Relaxed structures from a DFT study of Te on S's site in free-standing monolayer 1T-HfS2

They can include metastable forms and reference structures, such as a clean host or a free molecule. Learned potentials proposed many of the starting structures, and made any amorphous part.

A slab (Hf64S127Te, charge +1, net moment 1 μB), relaxed in r2SCAN+rVV10:
192
Lattice="29.0665 0 0 -14.5333 25.1724 0 0 0 19" pbc="T T F"
S 5.446 1.061 7.834
S 9.08 1.057 7.837
S 12.715 1.056 7.836
S 16.35 1.057 7.836
S 19.981 1.06 7.836
S 23.614 1.06 7.831
S 27.27 1.052 7.833
S 0.007 4.178 7.832
S 3.671 4.215 7.813
S 7.275 4.199 7.84
S 10.903 4.199 7.845
S 25.397 4.217 7.817
S -1.828 7.34 7.83
S 1.822 7.35 7.803
S 9.096 7.343 7.838
S 5.471 7.353 7.817
S -3.644 10.485 7.834
S -0.004 10.492 7.809
S 3.641 10.494 7.806
S 7.282 10.492 7.82
S 10.912 10.485 7.838
S -5.458 13.631 7.835
S -1.823 13.635 7.816
S 1.815 13.637 7.806
S 5.456 13.635 7.81
S 9.092 13.63 7.822
S 12.726 13.626 7.838
S 19.982 13.629 7.849
S -7.274 16.779 7.835
S -3.641 16.782 7.82
S -0.005 16.783 7.808
S 3.633 16.782 7.805
S 7.27 16.776 7.81
S 10.904 16.767 7.819
S 14.539 16.769 7.836
S 18.166 16.776 7.844
S -9.092 19.927 7.836
S -5.458 19.931 7.825
S -1.823 19.932 7.815
S 1.813 19.932 7.809
S 5.448 19.928 7.807
S 9.082 19.919 7.806
S 12.717 19.904 7.816
S 16.351 19.919 7.838
S 14.535 23.032 7.813
S -10.912 23.072 7.833
S -7.274 23.079 7.828
S -3.639 23.081 7.825
S -0.004 23.081 7.82
S 3.63 23.081 7.817
S 7.262 23.077 7.81
S 10.896 23.067 7.803
S 1.787 1.066 7.852
S 14.538 4.199 7.851
S 18.172 4.201 7.857
S 21.801 4.202 7.86
S 12.726 7.34 7.852
S 16.358 7.34 7.863
S 19.989 7.338 7.871
S 23.611 7.338 7.859
S 14.543 10.482 7.854
S 18.172 10.482 7.863
S 21.797 10.481 7.856
S 16.356 13.627 7.851
Hf 1.881 3.199 9.21
Hf 27.179 3.188 9.172
Hf 0.015 6.319 9.25
Hf 1.825 9.459 9.238
Hf 5.462 9.457 9.249
Hf 0.002 12.599 9.247
Hf 3.637 12.596 9.245
Hf 1.816 15.737 9.241
Hf 5.449 15.734 9.244
Hf -0.002 18.88 9.245
Hf 3.629 18.877 9.243
Hf 7.26 18.871 9.244
Hf 10.892 18.861 9.248
Hf 5.441 22.018 9.248
Hf 9.071 22.009 9.239
Hf 14.522 25.091 9.211
Hf 10.903 -0.001 9.268
Hf 14.533 -0.002 9.266
Hf 12.72 3.147 9.282
Hf 16.346 3.145 9.287
Hf 19.969 3.143 9.292
Hf 23.582 3.138 9.295
Hf 5.479 3.158 9.284
Hf 9.096 3.151 9.282
Hf -3.643 6.328 9.294
Hf 3.654 6.33 9.251
Hf 7.282 6.308 9.274
Hf 10.908 6.298 9.286
Hf 14.535 6.294 9.296
Hf 18.164 6.295 9.306
Hf 21.792 6.298 9.318
Hf 9.092 9.447 9.271
Hf 12.721 9.441 9.288
Hf 16.351 9.439 9.301
Hf 19.98 9.442 9.305
Hf -5.454 9.453 9.291
Hf -1.809 9.456 9.253
Hf -7.267 12.59 9.286
Hf -3.631 12.594 9.264
Hf 7.27 12.592 9.255
Hf 10.902 12.585 9.272
Hf 14.535 12.582 9.287
Hf 18.167 12.584 9.295
Hf -9.082 15.729 9.281
Hf -5.449 15.734 9.265
Hf -1.817 15.738 9.25
Hf 9.081 15.727 9.256
Hf 12.714 15.722 9.27
Hf 16.349 15.723 9.285
Hf -7.264 18.877 9.267
Hf -3.633 18.88 9.255
Hf 14.528 18.858 9.272
Hf 18.169 18.866 9.28
Hf -9.078 22.02 9.266
Hf -5.447 22.024 9.262
Hf -1.817 22.025 9.255
Hf 1.813 22.023 9.25
Hf 12.695 21.991 9.25
Hf 16.354 21.993 9.282
Hf 10.886 25.147 9.25
Hf -10.887 25.164 9.254
Hf -7.259 25.17 9.267
Hf 3.628 25.167 9.265
Hf 7.257 25.158 9.254
S 3.627 2.101 10.696
S 7.265 2.096 10.716
S 10.9 2.093 10.716
S 14.533 2.089 10.717
S 18.167 2.085 10.72
S 21.804 2.079 10.72
S 25.461 2.093 10.684
S -1.799 5.225 10.683
S 9.083 5.248 10.717
S 12.717 5.24 10.725
S 16.35 5.236 10.733
S 19.985 5.234 10.741
S 23.63 5.237 10.729
S 1.835 5.278 10.674
S 5.45 5.26 10.701
S -3.616 8.398 10.719
S 0.01 8.397 10.686
S 3.637 8.409 10.685
S 7.265 8.402 10.702
S 10.898 8.394 10.719
S 14.533 8.389 10.732
S 18.169 8.389 10.742
S 21.81 8.395 10.74
S -5.438 11.543 10.719
S -1.808 11.541 10.693
S 1.819 11.542 10.681
S 5.448 11.546 10.688
S 9.08 11.542 10.704
S 12.714 11.539 10.72
S 16.351 11.538 10.732
S 19.991 11.541 10.732
S -7.26 14.688 10.716
S -3.628 14.688 10.698
S 0.002 14.688 10.685
S 3.631 14.688 10.682
S 7.261 14.687 10.69
S 10.894 14.684 10.704
S 14.53 14.683 10.718
S 18.17 14.686 10.724
S -9.08 17.833 10.714
S -5.447 17.834 10.7
S -1.815 17.833 10.688
S 1.815 17.831 10.681
S 5.446 17.83 10.682
S 9.076 17.828 10.688
S 12.706 17.826 10.701
S 16.347 17.828 10.715
S -10.899 20.978 10.714
S -7.268 20.98 10.703
S -3.634 20.977 10.695
S -0.001 20.975 10.688
S 3.631 20.973 10.685
S 7.264 20.973 10.681
S 10.886 20.965 10.685
S 14.52 20.968 10.7
S -12.722 24.125 10.696
S -9.091 24.128 10.701
S -5.454 24.123 10.703
S -1.818 24.119 10.701
S 1.816 24.116 10.699
S 5.452 24.114 10.694
S 9.084 24.112 10.686
S 12.697 24.09 10.675
Te 0.025 2.082 11.197

A slab (Hf36S71Te), relaxed in rev-vdW-DF2:
108
Lattice="21.7761 0 0 -10.888 18.8586 0 0 0 19" pbc="T T F"
S 5.43 1.048 7.788
S 9.071 1.048 7.758
S 12.706 1.048 7.759
S 16.347 1.047 7.791
S 3.629 4.191 7.818
S 7.257 4.189 7.771
S 10.888 4.191 7.758
S 14.52 4.188 7.771
S 18.146 4.191 7.82
S -1.807 7.321 7.791
S 1.806 7.321 7.79
S 5.44 7.333 7.771
S 9.072 7.333 7.758
S 12.704 7.333 7.758
S 16.336 7.333 7.771
S -3.628 10.474 7.758
S 0 10.473 7.76
S 3.628 10.475 7.759
S 7.258 10.477 7.758
S 10.888 10.478 7.757
S 14.517 10.477 7.757
S -5.445 13.622 7.757
S -1.815 13.62 7.751
S 1.815 13.62 7.751
S 5.445 13.623 7.759
S 9.072 13.623 7.77
S 12.703 13.623 7.769
S -7.266 16.776 7.787
S -3.633 16.765 7.758
S 0 16.764 7.751
S 3.633 16.766 7.76
S 7.265 16.777 7.79
S 10.887 16.763 7.817
S 1.782 1.067 7.877
S 19.992 1.067 7.879
S -0.001 4.155 7.879
Hf 7.263 -0.001 9.21
Hf 10.888 -0.001 9.204
Hf 14.513 -0.001 9.212
Hf 5.458 3.143 9.244
Hf 9.076 3.144 9.21
Hf 12.7 3.144 9.21
Hf 16.317 3.143 9.246
Hf -3.636 6.299 9.246
Hf 3.636 6.299 9.245
Hf 7.263 6.289 9.214
Hf 10.888 6.287 9.206
Hf 14.513 6.289 9.214
Hf -5.446 9.431 9.209
Hf -1.816 9.434 9.212
Hf 1.816 9.434 9.212
Hf 5.446 9.432 9.21
Hf 9.073 9.429 9.206
Hf 12.702 9.43 9.206
Hf -7.258 12.57 9.208
Hf -3.629 12.573 9.203
Hf 0 12.574 9.201
Hf 3.628 12.573 9.205
Hf 7.258 12.57 9.21
Hf 10.888 12.567 9.213
Hf -9.066 15.703 9.243
Hf -5.441 15.712 9.21
Hf -1.814 15.715 9.2
Hf 1.813 15.715 9.201
Hf 5.441 15.713 9.212
Hf 9.066 15.704 9.244
Hf 1.854 3.166 9.296
Hf 19.922 3.166 9.298
Hf 0 6.3 9.274
Hf 10.889 18.814 9.297
Hf -7.247 18.852 9.269
Hf 7.247 18.853 9.273
S 3.683 2.086 10.716
S 7.28 2.088 10.672
S 10.888 2.091 10.657
S 14.495 2.088 10.673
S 18.093 2.087 10.719
S 5.462 5.248 10.681
S 9.079 5.239 10.66
S 12.697 5.239 10.66
S 16.314 5.249 10.682
S -1.834 5.289 10.719
S 1.834 5.289 10.718
S -3.634 8.405 10.673
S 0 8.411 10.683
S 3.634 8.404 10.673
S 7.262 8.386 10.66
S 10.888 8.382 10.655
S 14.514 8.386 10.659
S -5.441 11.527 10.656
S -1.814 11.533 10.655
S 1.813 11.533 10.656
S 5.44 11.527 10.657
S 9.071 11.52 10.659
S 12.705 11.52 10.659
S 10.889 14.648 10.68
S -7.242 14.653 10.671
S -3.623 14.666 10.654
S 0 14.668 10.651
S 3.622 14.665 10.656
S 7.242 14.653 10.673
S -9.038 17.769 10.716
S -5.419 17.796 10.68
S -1.809 17.806 10.655
S 1.808 17.806 10.656
S 5.418 17.796 10.683
S 9.039 17.769 10.718
Te 0 2.095 11.249

A slab (Hf64S127Te), relaxed in r2SCAN+rVV10:
192
Lattice="29.0665 0 0 -14.5333 25.1724 0 0 0 19" pbc="T T F"
S 12.714 1.048 7.737
S 16.355 1.048 7.741
S 10.895 4.193 7.743
S 14.535 4.193 7.734
S 9.076 7.338 7.747
S 12.715 7.339 7.729
S 16.354 7.339 7.732
S 7.261 10.486 7.745
S 10.896 10.487 7.728
S 14.534 10.488 7.723
S 18.171 10.486 7.732
S -5.447 13.631 7.741
S -1.816 13.629 7.746
S 1.815 13.629 7.744
S 5.446 13.633 7.739
S 9.08 13.637 7.732
S 12.716 13.639 7.728
S 16.351 13.638 7.729
S 19.986 13.635 7.734
S -7.267 16.784 7.737
S -3.633 16.78 7.733
S 0 16.779 7.732
S 3.633 16.782 7.735
S 7.266 16.786 7.739
S 10.9 16.788 7.745
S 14.533 16.79 7.748
S 18.167 16.787 7.743
S -5.453 19.931 7.74
S -1.817 19.928 7.73
S 1.819 19.929 7.732
S 5.454 19.933 7.748
S -3.638 23.076 7.74
S 0.001 23.075 7.733
S 3.64 23.077 7.746
S 5.428 1.049 7.815
S 9.073 1.048 7.759
S 19.995 1.049 7.769
S 23.637 1.05 7.826
S 7.257 4.191 7.78
S 18.173 4.193 7.75
S 21.81 4.191 7.792
S -1.807 7.324 7.826
S 1.804 7.324 7.822
S 5.44 7.337 7.783
S 19.992 7.337 7.756
S 23.625 7.336 7.793
S -3.628 10.479 7.77
S -0.001 10.477 7.777
S 3.626 10.48 7.765
S 21.806 10.484 7.751
S -9.088 19.937 7.761
S 9.087 19.939 7.766
S 12.716 19.939 7.785
S 16.349 19.939 7.783
S -10.912 23.093 7.817
S -7.277 23.08 7.768
S 7.276 23.081 7.777
S 10.91 23.094 7.823
S 1.779 1.07 7.931
S 27.284 1.07 7.935
S -0.002 4.155 7.934
S 3.626 4.192 7.854
S 25.439 4.192 7.862
S 14.532 23.083 7.856
Hf 7.273 -0.002 9.213
Hf 10.903 -0.001 9.18
Hf 14.533 -0.001 9.172
Hf 18.164 -0.001 9.188
Hf 21.794 -0.002 9.225
Hf 9.089 3.148 9.195
Hf 12.718 3.146 9.172
Hf 16.348 3.146 9.177
Hf 19.977 3.148 9.207
Hf 7.274 6.297 9.207
Hf 10.903 6.294 9.174
Hf 14.533 6.293 9.166
Hf 18.163 6.294 9.182
Hf 21.793 6.298 9.218
Hf -5.454 9.444 9.208
Hf -1.819 9.445 9.226
Hf 1.818 9.445 9.221
Hf 5.454 9.445 9.2
Hf 9.086 9.442 9.175
Hf 12.717 9.44 9.161
Hf 16.349 9.44 9.164
Hf 19.98 9.442 9.182
Hf -7.267 12.588 9.177
Hf -3.634 12.589 9.189
Hf 0 12.589 9.193
Hf 3.634 12.589 9.184
Hf 7.267 12.588 9.174
Hf 10.9 12.586 9.164
Hf 14.533 12.585 9.161
Hf 18.166 12.586 9.166
Hf -9.082 15.731 9.172
Hf -5.449 15.733 9.172
Hf -1.817 15.734 9.172
Hf 1.816 15.734 9.173
Hf 5.449 15.733 9.173
Hf 9.082 15.731 9.174
Hf 12.716 15.729 9.176
Hf 16.35 15.729 9.174
Hf -10.898 18.873 9.197
Hf -7.265 18.877 9.18
Hf -3.632 18.879 9.169
Hf 0 18.879 9.166
Hf 3.632 18.879 9.173
Hf 7.265 18.877 9.188
Hf 10.898 18.874 9.201
Hf 14.533 18.871 9.209
Hf -9.08 22.022 9.215
Hf -5.448 22.024 9.185
Hf -1.816 22.025 9.169
Hf 1.816 22.025 9.172
Hf 5.447 22.024 9.192
Hf 9.08 22.022 9.223
Hf 5.467 3.147 9.257
Hf 23.599 3.148 9.268
Hf 1.861 3.173 9.341
Hf 27.206 3.172 9.346
Hf -3.642 6.307 9.269
Hf 0.001 6.306 9.301
Hf 3.644 6.308 9.261
Hf -12.709 22.01 9.259
Hf 12.709 22.012 9.263
Hf 14.534 25.123 9.343
Hf -10.889 25.166 9.294
Hf 10.889 25.167 9.302
S 10.914 2.095 10.62
S 14.532 2.096 10.611
S 18.15 2.095 10.628
S 9.101 5.248 10.629
S 12.721 5.246 10.608
S 16.342 5.246 10.612
S 19.964 5.249 10.639
S 7.28 8.403 10.631
S 10.907 8.395 10.607
S 14.532 8.393 10.6
S 18.158 8.396 10.613
S 21.786 8.405 10.64
S 9.088 11.541 10.608
S 12.718 11.537 10.598
S 16.348 11.537 10.6
S 19.978 11.543 10.612
S -5.456 11.553 10.629
S -1.819 11.557 10.64
S 1.82 11.556 10.638
S 5.455 11.551 10.623
S -7.266 14.686 10.611
S -3.633 14.692 10.615
S 0 14.694 10.615
S 3.633 14.691 10.614
S 7.266 14.684 10.611
S 10.899 14.678 10.608
S 14.533 14.676 10.607
S 18.167 14.679 10.608
S -9.075 17.82 10.62
S -5.444 17.828 10.611
S -1.815 17.833 10.606
S 1.814 17.832 10.607
S 5.444 17.827 10.614
S 9.076 17.817 10.624
S 12.712 17.812 10.632
S 16.355 17.812 10.631
S -7.252 20.966 10.631
S -3.626 20.973 10.611
S -0.001 20.975 10.606
S 3.624 20.972 10.617
S 7.252 20.965 10.638
S -5.433 24.117 10.63
S -1.812 24.12 10.611
S 1.809 24.119 10.615
S 5.432 24.116 10.639
S 3.7 2.09 10.733
S 7.301 2.092 10.66
S 21.765 2.092 10.672
S 25.369 2.09 10.741
S -1.841 5.304 10.741
S 1.845 5.303 10.737
S 5.479 5.26 10.676
S 23.588 5.26 10.687
S -3.645 8.423 10.673
S 0.002 8.429 10.688
S 3.647 8.422 10.666
S 10.879 20.949 10.667
S 14.534 20.944 10.679
S -10.878 20.95 10.662
S -12.676 24.071 10.734
S -9.049 24.104 10.679
S 9.05 24.104 10.688
S 12.679 24.07 10.738
Te 0.003 2.097 11.277
